Relaxed structures: P42/mnm SnO2(100) on Pnma CaSc2O4(001)

2 cells of SnO2(100) on 1 of CaSc2O4(001), with [001] along [010]; the film is strained by −0.9% and −2.0% in the plane and +1.7% along its normal. The learned potential PET-MAD placed the film on the substrate, for up to three pairs of terminations. DFT then relaxed up to 6 Å on each side of the interface, with the rest of the substrate held and the rest of the film rigid, and the same atoms of each slab alone.

The strained slab of P42/mnm SnO2(100) alone (32 O and 16 Sn atoms), relaxed in r2SCAN+rVV10:
48
Lattice="3.1395 0 0 0 9.4215 0 0 0 33.6" pbc="T T F"
O 1.447 1.111 7.287
O 1.447 5.821 7.287
Sn 3.017 0.492 8.332
Sn 3.017 5.202 8.333
O 1.447 4.088 9.192
O 1.447 8.8 9.192
O 3.017 1.804 9.876
O 3.017 6.514 9.877
Sn 1.447 2.787 10.766
Sn 1.447 7.498 10.766
O 3.017 3.724 11.694
O 3.017 8.435 11.694
O 1.447 1.362 12.243
O 1.447 6.073 12.243
Sn 3.017 0.441 13.178
Sn 3.017 5.152 13.178
O 1.447 4.275 14.158
O 1.447 8.986 14.158
O 3.017 1.922 14.611
O 3.017 6.632 14.611
Sn 1.447 2.796 15.592
Sn 1.447 7.507 15.592
O 3.017 3.675 16.57
O 3.017 8.385 16.57
O 1.447 1.317 17.028
O 1.447 6.028 17.028
Sn 3.017 0.441 18.008
Sn 3.017 5.152 18.008
O 1.447 4.275 18.988
O 1.447 8.986 18.988
O 3.017 1.922 19.441
O 3.017 6.632 19.441
Sn 1.447 2.796 20.423
Sn 1.447 7.507 20.423
O 3.017 3.718 21.355
O 3.017 8.428 21.355
O 1.446 1.369 21.91
O 1.446 6.079 21.91
Sn 3.015 0.43 22.837
Sn 3.015 5.141 22.837
O 1.445 4.161 23.727
O 1.445 8.872 23.727
O 3.016 1.736 24.412
O 3.016 6.447 24.412
Sn 1.445 2.845 25.274
Sn 1.445 7.556 25.274
O 3.016 3.456 26.323
O 3.016 8.167 26.323
